Relaxed structures: amorphous B46H29C15N10 at 2.484 g/cm³

A learned potential made each cell by melting and quenching, and DFT then relaxed it at 0 K.

A cell of the glass, at a fixed density (B58C19H37N13), relaxed in r2SCAN+rVV10:
127
Lattice="8.9559 0 0 0 8.9559 0 0 0 8.9559" pbc="T T T"
B 7.809 5.409 0.083
N 3.168 5.231 0.159
B 5.593 6.672 0.27
B 2.599 3.921 0.478
C 8.254 8.025 0.477
B 0.881 3.435 0.573
B 1.429 0.654 0.738
B 8.628 0.7 0.659
B 5.687 4.608 0.759
B 4.195 0.106 0.889
C 8.676 4.423 0.868
N 6.729 5.815 0.902
B 5.709 8.254 0.866
B 4.357 5.569 0.951
C 1.612 8.076 1.06
B 6.637 2.12 1.165
C 3.346 2.76 1.398
B 4.343 7.192 1.389
C 3.06 8.009 1.422
H 7.965 3.873 1.466
B 0.699 2 1.575
H 0.122 5.102 1.64
N 6.027 3.415 1.656
H 6.356 8.493 1.805
B 2.273 1.557 1.922
N 8.163 7.587 1.895
C 8.002 1.446 1.964
B 1.942 3.231 2.048
H 4.144 5.823 2.094
B 7.054 6.603 2.142
B 4.883 0.95 2.169
B 4.757 2.606 2.179
B 0.722 7.677 2.349
B 3.306 0.397 2.368
H 4.811 7.466 2.604
H 3.729 4.532 2.808
B 8.134 8.858 2.765
H 0.964 5.654 2.861
H 5.571 0.341 3.035
B 3.614 7.72 2.988
B 5.853 3.8 3.057
H 0.485 8.828 3.063
H 7.777 4.869 3.248
N 6.213 6.456 3.25
B 8.293 2.312 3.372
C 1.209 6.595 3.377
C 2.027 3.762 3.521
B 4.4 0.276 3.593
C 3.085 4.866 3.601
B 5.435 5.324 3.582
B 2.761 6.414 3.624
C 5.129 2.662 3.938
H 2.576 2.892 3.915
B 7.933 3.948 3.945
H 1.321 1.076 4.062
B 0.618 3.413 4.149
H 6.343 8.706 4.096
C 7.406 8.829 4.121
H 8.296 6.521 4.154
B 6.791 2.65 4.271
B 0.486 1.731 4.531
H 4.707 3.46 4.536
B 7.777 1.243 4.643
C 0.325 6.64 4.566
B 5.724 6.736 4.645
H 1.92 8.324 4.605
C 4.533 1.446 4.662
H 3.483 1.743 4.756
B 3.979 5.463 4.792
H 7.724 8.045 4.765
H 5.018 7.648 4.936
H 3.279 6.567 4.962
H 0.349 7.648 4.965
H 7.492 5.927 5.229
H 3.502 8.414 5.309
B 8.808 4.278 5.441
H 2.366 0.761 5.48
B 7.115 3.748 5.53
C 2.465 8.651 5.472
N 6.715 6.42 5.606
H 1.667 5.511 5.673
C 0.583 5.677 5.706
B 0.73 2.86 5.807
H 6.191 4.381 5.803
B 6.987 2.058 5.924
B 8.705 1.461 6.071
H 4.149 3.821 6.054
B 5.085 1.428 6.154
N 4.091 4.824 6.16
H 2.756 2.655 6.285
H 2.277 4.181 6.394
H 6.771 8.276 6.356
B 8.21 3.067 6.646
N 1.968 3.221 6.598
H 4.747 2.539 6.762
B 2.034 8.034 6.789
B 8.665 0.003 6.872
B 6.66 6.503 6.975
H 7.875 4.943 7.11
B 0.281 6.341 7.103
C 4.721 0.304 7.211
H 2.015 0.915 7.159
B 6.373 1.016 7.316
B 4.796 5.202 7.32
B 4.387 7.709 7.28
N 0.648 7.923 7.252
C 7.227 8.68 7.252
N 3.022 7.318 7.519
N 7.835 5.834 7.627
H 6.408 3.965 7.736
C 5.329 6.588 7.666
H 8.161 3.345 7.786
B 1.887 2.953 8.103
B 4.961 2.76 8.18
N 5.506 4.16 8.18
B 2.194 1.27 8.264
N 1.122 6.055 8.308
B 2.56 6.206 8.312
B 3.776 0.808 8.379
H 8.408 1.509 8.525
B 5.403 0.475 8.709
C 6.134 1.83 8.671
B 6.937 8.17 8.691
B 0.688 1.845 8.804
B 3.385 2.492 8.775
H 0.894 5.239 8.839
B 0.7 7.502 8.839

A cell of the glass, at a fixed density (B58C19H36N12), relaxed in r2SCAN+rVV10:
125
Lattice="8.914 0 0 0 8.914 0 0 0 8.914" pbc="T T T"
B 7.973 0.213 0.049
C 6.032 6.848 0.116
B 2.312 8.531 0.14
C 4.882 8.887 0.064
H 1.83 1.565 0.223
H 3.637 2.046 0.242
H 8.768 8.272 0.205
C 8.677 3.04 0.254
B 8.665 5.808 0.426
B 5.811 2.181 0.591
B 0.728 4.383 0.578
H 1.409 6.755 0.561
C 2.435 7.101 0.674
B 7.848 4.295 0.827
N 2.008 0.809 0.869
H 4.513 8.507 1.002
B 6.904 1.022 1.096
B 8.563 1.672 1.117
B 4.453 4.425 1.187
N 5.233 3.194 1.53
B 6.043 6.393 1.536
H 2.5 3.532 1.613
H 0.022 8.102 1.664
B 0.989 0.694 1.849
H 3.384 1.157 1.816
C 1.694 4.247 1.759
H 4.945 0.726 1.886
H 7.601 1.875 1.879
B 8.65 6.68 1.861
H 6.584 0.421 2.057
B 2.788 6.814 2.078
C 5.058 5.35 2.228
B 6.074 4.21 2.257
H 1.035 3.739 2.44
C 7.572 4.225 2.391
N 4.194 1.092 2.45
N 2.166 5.425 2.527
C 7.19 6.797 2.517
B 0.75 7.843 2.649
H 7.937 3.265 2.712
H 7.208 7.861 2.695
B 4.748 2.439 2.851
N 3.79 7.468 2.856
B 0.937 6.159 3.015
B 0.269 1.572 3.052
B 8.151 5.507 3.127
B 4.78 6.52 3.195
H 2.72 4.982 3.276
H 6.014 0.011 3.369
B 1.437 0.142 3.37
H 2.903 2.641 3.383
H 7.171 0.62 3.51
H 5.759 2.244 3.47
N 3.686 3.255 3.527
B 3.951 8.906 3.501
H 1.7 3.228 3.783
C 8.063 0.961 4.003
C 0.843 2.642 4.004
N 2.636 0.367 4.141
B 6.798 6.413 4.064
H 0.06 3.339 4.242
H 5.498 4.488 4.226
H 1.339 6.51 4.167
B 8.875 8.511 4.238
C 5.382 8.742 4.225
H 6.893 5.266 4.345
H 7.529 3.438 4.473
H 3.543 5.537 4.451
B 0.304 5.832 4.591
B 5.388 7.246 4.623
B 4.135 3.16 4.902
H 1.412 4.08 5.013
B 8.263 7.107 4.992
B 2.525 1.285 5.147
N 5.446 3.921 5.068
H 3.398 7.824 5.207
B 7.139 1.487 5.296
N 1.131 1.895 5.27
B 6.777 3.302 5.344
N 5.938 0.55 5.382
B 8.906 0.884 5.466
C 3.604 5.775 5.518
C 0.956 4.865 5.563
C 4.151 7.153 5.592
H 1.671 7.626 5.596
H 5.17 1.154 5.718
B 6.779 6.91 5.66
C 3.671 2.014 5.801
B 0.49 8.027 5.768
B 4.492 4.619 6.019
H 1.109 2.545 6.054
B 2.259 5.451 6.159
H 6.179 5.897 6.27
B 3.391 3.467 6.461
B 6.14 8.396 6.499
C 7.446 3.892 6.677
B 6.833 2.393 6.792
H 2.356 3.906 6.772
B 0.062 4.464 6.774
B 8.195 7.513 6.843
C 4.745 7.746 6.825
B 8.015 1.198 6.897
B 7.057 5.348 6.992
B 1.659 7.532 6.991
B 4.171 2.101 7.172
H 1.939 0.784 7.259
N 2.049 6.11 7.468
C 2.354 8.738 7.544
C 7.395 8.748 7.467
B 8.403 2.772 7.575
B 4.564 4.005 7.623
B 8.343 6.117 7.719
B 3.961 8.734 7.71
B 5.614 2.585 7.894
B 6.279 4.143 7.958
H 1.904 2.77 8.091
B 0.937 3.451 8.095
B 0.874 5.316 8.065
B 4.7 6.929 8.145
B 3.261 6.179 8.519
B 4.486 1.445 8.592
B 7.009 5.594 8.707
N 3.728 4.632 8.828
B 6.403 8.386 8.782
H 2.918 4.011 8.857

A cell of the glass, at a fixed density (B58C19H37N13), relaxed in r2SCAN+rVV10:
127
Lattice="8.9559 0 0 0 8.9559 0 0 0 8.9559" pbc="T T T"
B 3.062 0.37 0.144
H 7.545 0.474 0.165
B 3.86 4.343 0.27
B 2.58 5.49 0.271
H 8.332 6.238 0.314
B 3.233 6.93 0.339
B 1.268 3.421 0.434
B 0.697 1.857 0.539
B 8.515 3.194 0.461
C 3.394 1.753 0.636
C 6.009 1.677 0.725
N 7.561 5.768 0.797
H 0.177 8.195 0.899
N 7.226 0.836 1.074
C 5.786 7.695 1.104
H 5.554 3.759 1.235
C 2.851 8.16 1.178
B 4.637 1.307 1.329
B 2.149 2.27 1.345
B 1.133 5.03 1.307
H 3.838 3.916 1.471
B 2.464 3.977 1.514
B 8.292 4.659 1.502
H 1.82 8.081 1.51
B 8.314 1.771 1.56
C 6.039 2.897 1.626
B 6.926 8.496 1.728
B 7.01 6.765 1.76
B 7.521 3.212 1.855
H 4.469 5.902 1.876
H 3.445 8.453 2.039
B 5.154 6.822 2.16
B 0.899 1.625 2.337
C 4.754 1.097 2.8
B 0.278 5.198 2.826
H 1.294 0.679 2.877
C 5.391 2.53 2.934
B 2.064 2.925 2.878
B 1.829 4.616 2.905
H 3.015 7.25 2.922
B 7.818 7.718 2.967
H 1.015 8.113 2.988
H 5.433 0.323 3.12
H 6.923 8.644 3.071
B 8.383 2.37 3.162
H 4.656 3.292 3.173
B 7.977 4.102 3.172
H 5.775 4.925 3.463
B 6.587 6.454 3.522
N 5.325 7.187 3.544
H 4.104 4.903 3.624
H 6.12 2.582 3.716
B 0.597 3.629 3.655
C 0.232 7.907 3.695
B 2.997 5.328 3.769
B 3.915 1.534 3.932
B 0.046 6.412 3.886
N 3.019 6.855 3.855
N 2.842 2.43 3.985
H 6.819 0.841 4.062
B 6.75 4.727 4.156
H 2.236 7.221 4.375
B 4.374 6.908 4.474
B 7.797 1.615 4.613
H 2.827 4.923 4.88
C 7.221 5.99 5.03
H 7.511 2.927 5.053
B 6.141 0.864 5.168
N 4.67 1.318 5.191
B 2.053 2.512 5.154
C 0.825 3.494 5.19
B 0.327 8.409 5.18
H 3.36 8.562 5.239
H 4.75 3.64 5.346
C 8.684 5.975 5.369
B 6.052 3.927 5.527
C 8.737 0.855 5.657
H 0.056 2.921 5.668
C 0.709 4.876 5.802
N 4.805 6.58 5.795
N 6.471 8.51 5.817
B 3.56 0.552 5.92
B 6.807 2.374 5.904
B 2.137 5.421 5.92
B 5.114 2.526 5.975
B 6.248 6.83 6.049
N 2.368 1.463 6.06
B 1.242 0.644 6.237
H 2.998 3.528 6.204
B 7.891 8.595 6.248
N 2.484 6.751 6.26
B 8.875 7.185 6.358
H 6.068 4.516 6.532
B 1.484 7.797 6.469
H 3.953 4.719 6.644
N 2.979 4.416 6.698
B 3.813 6.838 6.722
H 5.975 8.654 6.688
H 0.475 4.759 6.85
B 8.393 1.062 7.212
H 8.928 3.418 7.337
C 7.318 2.165 7.359
N 4.775 2.286 7.483
H 4.963 5.136 7.632
B 4.595 0.811 7.657
H 2.657 2.515 7.731
H 7.519 4.299 7.693
C 6.661 6.885 7.658
B 3.473 8.673 7.666
B 7.985 7.78 7.752
B 1.693 8.792 7.838
H 5.682 0.303 7.902
C 8.036 3.366 7.939
B 0.705 7.263 7.919
B 2.619 4.115 8.11
N 4.084 7.298 8.088
B 6.07 1.99 8.189
H 1.396 3.638 8.165
C 0.547 0.826 8.327
H 0.363 5.096 8.262
B 3.622 2.72 8.399
H 5.8 3.922 8.443
C 5.252 4.843 8.631
B 5.528 7.449 8.564
B 6.486 5.768 8.71
B 1.14 5.881 8.656
C 0.074 8.42 8.802

A cell of the glass, at a fixed density (B58C19H36N12), relaxed in r2SCAN+rVV10:
125
Lattice="8.914 0 0 0 8.914 0 0 0 8.914" pbc="T T T"
H 7.448 8.881 0.016
N 6.623 5.004 0.116
B 0.739 5.765 0.129
H 6.054 1.425 0.243
H 7.622 4.827 0.175
B 1.161 7.469 0.198
B 5.753 3.685 0.336
N 0.316 2.553 0.394
N 2.575 3.506 0.398
B 2.8 7.72 0.572
C 6.797 2.053 0.701
H 4.416 1.991 0.75
B 2.074 4.913 0.762
C 3.915 1.078 1.008
B 6.161 6.25 1.072
H 0.301 2.985 1.309
B 3.207 6.133 1.347
H 7.772 8.206 1.261
H 5.83 8.845 1.418
B 0.308 6.751 1.545
H 3.036 1.382 1.594
C 4.892 3.865 1.61
B 3.401 3.518 1.711
C 0.871 5.261 1.687
B 1.557 8.073 1.721
H 1.194 0.274 1.786
B 4.692 5.431 1.833
B 7.542 7.064 1.807
N 7.354 1.346 1.908
H 8.371 1.399 1.905
H 8.163 3.881 1.99
B 6.895 8.782 2.083
B 4.777 0.415 2.169
B 3.028 7.511 2.249
C 0.115 4.281 2.538
B 1.811 6.379 2.549
H 1.201 1.936 2.594
B 5.245 6.728 2.781
B 5.412 3.107 2.855
H 6.743 3.177 2.917
N 2.692 3.581 2.929
H 8.755 8.841 2.942
C 4.31 8.017 2.988
N 5.287 1.564 3.061
B 6.783 1.895 3.15
B 1.266 3.256 3.13
B 6.816 7.561 3.207
H 2.921 0.429 3.289
B 8.174 6.64 3.427
B 8.211 5.029 3.666
H 6.108 6.625 3.702
B 4.595 5.436 3.787
B 1.312 1.46 3.871
H 3.322 1.885 3.88
B 0.317 0.17 3.985
H 5.009 1.357 4.009
N 2.756 1.068 4.074
C 5.02 3.921 4.081
B 3.414 4.184 4.069
C 1.721 6.132 4.052
H 1.218 5.161 4.184
H 1.235 8.261 4.267
C 7.444 1.671 4.508
N 0.931 2.759 4.464
B 0.629 7.168 4.606
B 7.706 7.829 4.562
C 4.483 8.142 4.566
B 3.121 5.787 4.721
H 5.464 8.596 4.699
C 8.006 0.353 4.945
C 7.673 4.307 4.938
B 8.394 2.858 4.971
H 6.583 1.865 5.1
B 4.556 6.647 5.087
B 3.266 0.084 5.236
B 4.191 3.297 5.287
B 6.018 4.199 5.251
H 4.157 2.159 5.412
H 2.395 8.253 5.375
H 7.007 7.145 5.469
H 5.461 1.15 5.579
B 3.021 4.411 5.804
B 0.95 2.998 5.894
H 6.242 3.059 5.888
N 8.083 5.154 6.166
B 5.535 5.644 6.181
C 0.825 7.07 6.211
B 0.61 5.558 6.282
B 3.815 5.824 6.345
H 1.884 7.249 6.344
N 8.24 0.487 6.392
C 1.565 4.33 6.423
B 7.127 6.299 6.401
C 5.615 1.025 6.625
B 8.614 2.037 6.55
H 2.769 2.229 6.655
B 4.668 4.292 6.679
B 2.87 0.905 6.859
H 7.93 4.404 6.899
B 6.858 0.369 7.002
B 1.579 1.884 7.001
B 8.892 8.093 7.014
B 4.33 0.319 7.091
B 6.177 2.535 7.056
N 7.652 2.718 7.421
H 1.686 4.313 7.498
C 3.467 6.421 7.691
C 7.571 7.181 7.66
B 6.22 5.936 7.846
C 5.076 3.331 7.862
H 4.322 2.557 7.97
B 1.736 0.747 8.133
B 4.089 7.853 8.062
C 6.847 8.383 8.198
H 0.046 5.137 8.345
N 0.654 8.61 8.281
H 8.112 6.671 8.426
B 3.31 0.357 8.639
H 3.329 3.619 8.617
B 4.754 6.423 8.553
B 2.352 6.248 8.7
H 8.872 0.178 8.848
B 1.589 2.441 8.8
B 7.917 2.426 8.759
B 5.724 7.581 8.762

A cell of the glass, at a fixed density (B57C18H36N13), relaxed in r2SCAN+rVV10:
124
Lattice="8.8893 0 0 0 8.8893 0 0 0 8.8893" pbc="T T T"
B 4.703 1.628 0.114
B 1.816 5.952 0.243
B 6.029 2.697 0.345
H 2.294 0.231 0.417
C 7.265 0.268 0.367
B 4.336 3.248 0.494
B 5.863 6.818 0.538
C 4.487 0.118 0.6
B 0.258 3.848 0.632
N 7.204 5.963 0.601
C 8.582 8.501 0.57
B 1.568 2.765 0.827
B 8.774 2.21 0.928
B 4.775 5.568 0.933
B 8.48 6.833 0.899
B 2.851 7.012 0.911
C 3.065 8.598 0.986
B 1.735 4.492 1.117
H 4.085 6.665 1.076
C 5.466 8.206 1.514
B 0.413 0.551 1.557
C 6.613 0.275 1.732
H 4.087 3.208 1.731
B 2.815 3.314 1.805
B 7.221 5.001 1.755
B 6.466 3.303 1.903
B 1.729 5.998 1.906
H 8.456 1.539 1.98
B 8.147 3.548 1.98
B 0.249 4.828 2.057
H 4.862 1.706 2.177
C 0.266 6.349 2.235
B 2.745 0.204 2.408
B 6.147 1.678 2.438
H 7.315 8.678 2.414
B 5.597 4.757 2.451
B 4.12 5.444 2.545
H 1.164 7.873 2.649
C 1.278 0.067 2.749
B 2.633 4.812 2.783
H 6.637 6.644 2.852
N 6.757 5.645 3.006
H 3.213 7.067 2.968
B 4.952 8.015 3.042
H 8.834 6.742 3.189
H 1.092 1.808 3.299
N 4.136 6.754 3.273
N 3.853 0.328 3.375
B 4.736 1.563 3.422
B 2.71 3.067 3.372
B 0.152 3.614 3.529
H 0.989 0.299 3.76
C 1.321 2.698 3.839
B 4.932 4.076 3.892
H 1.721 6.419 3.925
N 4.091 2.813 3.992
H 6.253 3.666 4.062
N 6.025 8.284 4.091
H 8.079 2.377 4.175
H 3.51 0.215 4.334
H 8.213 0.383 4.276
B 6.105 0.883 4.292
C 2.259 5.522 4.264
B 7.456 5.474 4.39
H 7.98 6.572 4.474
H 2.317 7.873 4.492
N 8.644 4.492 4.639
B 3.758 6.092 4.59
B 7.76 1.445 4.824
H 1.246 2.452 4.881
H 3.99 2.68 5.006
C 4.791 5.054 5.145
H 4.289 7.162 5.119
B 6.512 7.482 5.145
B 6.194 4.267 5.181
B 1.17 4.994 5.269
H 8.392 3.895 5.43
B 8.738 0.178 5.476
N 2.446 8.142 5.452
B 6.185 5.892 5.613
H 8.846 6.673 5.661
B 6.352 1.665 5.762
B 1.419 0.238 5.994
H 1.535 4.09 5.965
H 4.28 4.59 5.965
B 3.726 7.437 6.135
N 1.81 1.642 6.226
H 3.316 3.265 6.205
N 0.672 6.149 6.165
C 6.189 3.166 6.305
B 7.671 8.222 6.318
B 6.151 0.039 6.36
H 2.972 5.351 6.354
B 3.097 2.119 6.452
B 1.804 7.093 6.51
B 7.697 1.047 6.561
H 5.172 3.352 6.63
H 4.996 1.826 6.865
C 3.027 6.262 6.928
C 5.029 8.032 6.973
C 6.467 5.953 7.129
B 1.111 2.185 7.327
H 7.995 7.633 7.343
N 1.409 8.321 7.342
C 4.102 1.441 7.351
B 0.138 5.561 7.457
B 6.99 3.415 7.661
H 4.717 6.312 7.735
B 8.425 2.32 7.762
H 4.937 4.62 7.823
C 5.632 6.914 7.81
B 4.461 0.085 7.947
H 2.216 8.626 7.873
B 8.571 4.067 7.955
B 7.304 5.234 8.102
B 0.371 7.899 8.24
B 3.366 2.406 8.317
B 3.129 5.613 8.272
N 2.006 2.412 8.414
H 6.156 3.791 8.623
N 0.52 6.465 8.587
H 6.665 8.537 8.602
B 7.303 1.7 8.749
C 4.241 4.617 8.652

A cell of the glass, at a fixed density (B58C19H37N13), relaxed in r2SCAN+rVV10:
127
Lattice="8.9559 0 0 0 8.9559 0 0 0 8.9559" pbc="T T T"
H 8.681 3.757 0.179
B 4.366 3.977 0.24
B 2.368 3.957 0.418
C 8.892 7.696 0.371
N 5.631 3.181 0.48
B 3.621 0.55 0.59
H 3.182 7.248 0.554
B 7.968 0.011 0.712
H 1.579 5.999 0.698
C 2.754 8.199 0.791
B 8.831 1.631 0.925
B 1.481 2.386 0.902
B 1.198 8.482 0.853
H 7.464 3.354 1.056
N 8.315 3.925 1.118
B 7.662 5.316 1.054
H 5.743 7.142 1.24
C 8.447 6.6 1.383
B 6.428 0.168 1.552
C 3.468 4.228 1.631
B 2.897 1.702 1.675
B 5.452 2.467 1.718
H 1.069 0.237 1.86
H 2.651 6.405 1.902
H 7.644 7.11 1.91
B 0.232 3.009 2.011
H 6.116 4.228 2.004
H 5.821 5.775 2.039
B 2.527 0.133 2.138
B 2.263 3.264 2.096
C 5.711 7.855 2.061
N 6.582 5.117 2.159
H 4.667 8.12 2.195
B 7.908 1.04 2.321
C 6.385 1.501 2.352
B 4.003 2.898 2.394
B 3.483 5.517 2.454
H 4.396 6.237 2.482
B 0.331 6.4 2.679
B 2.029 6.195 2.938
H 0.398 7.598 3.007
C 1.132 3.493 3.206
B 6.269 7.514 3.479
N 2.63 8.674 3.472
H 3.489 2.599 3.55
H 7.555 3.185 3.558
B 0.912 4.951 3.615
H 0.524 0.246 3.669
H 4.557 0.934 3.716
B 5.676 1.3 3.69
B 7.003 5.187 3.673
C 8.427 0.497 3.756
C 8.518 5.66 3.959
H 3.058 0.393 4.09
B 8.728 7.187 4.148
B 2.296 7.4 4.108
B 4.28 3.311 4.215
N 7.014 3.741 4.224
B 2.908 5.7 4.201
C 7.602 8.183 4.196
H 1.618 1.58 4.411
C 5.814 5.986 4.424
B 1.649 2.741 4.477
B 6.11 8.754 4.607
H 8.619 2.405 4.726
B 5.888 2.799 4.672
B 4.5 5.016 4.697
B 5.112 7.431 4.658
B 6.663 1.391 5.02
C 8.204 1.436 4.953
H 7.627 3.814 5.035
N 1.011 7.354 4.989
B 3.62 7.232 5.15
H 1.352 0.44 5.375
C 1.86 5.073 5.385
H 6.31 6.083 5.393
B 3.206 2.57 5.533
B 0.592 5.989 5.491
B 4.727 3.297 5.865
C 1.863 3.637 5.86
B 3.208 5.745 5.901
B 7.311 8.143 5.932
H 3.512 8.219 5.903
B 0.951 8.341 6.033
B 5.938 0.275 6.149
N 3.293 1.216 6.162
B 6.028 2.196 6.335
H 6.992 7.075 6.297
C 4.318 4.733 6.399
H 6.942 5.089 6.377
B 1.99 0.693 6.493
B 8.507 1.125 6.531
B 0.714 3.081 6.744
N 8.548 8.572 6.682
B 4.631 1.047 6.81
B 3.31 7.315 6.829
B 3.303 3.617 6.895
N 8.949 6.076 6.913
H 5.04 5.169 7.042
N 0.894 1.641 7.102
N 8.375 3.584 7.123
H 5.336 6.594 7.097
B 7.816 5.018 7.182
C 7.406 2.417 7.281
C 1.948 8.097 7.271
H 0.785 5.627 7.356
C 4.685 7.26 7.646
B 5.492 8.582 7.625
B 0.205 7.535 7.7
H 4.787 1.814 8.007
H 2.251 5.673 8.083
H 6.705 8.282 8.12
N 3.286 3.19 8.314
H 6.833 6.386 8.403
B 2.209 0.06 8.51
H 6.173 4.919 8.544
B 1.099 1.342 8.597
B 7.8 1.505 8.594
B 6.38 2.286 8.601
H 0.677 5.025 8.64
N 7.071 5.403 8.552
H 4.616 6.846 8.647
B 4.948 0.773 8.663
H 4.521 5.057 8.728
B 6.554 0.403 8.832
B 2.758 1.86 8.886
C 1.688 5.236 8.91
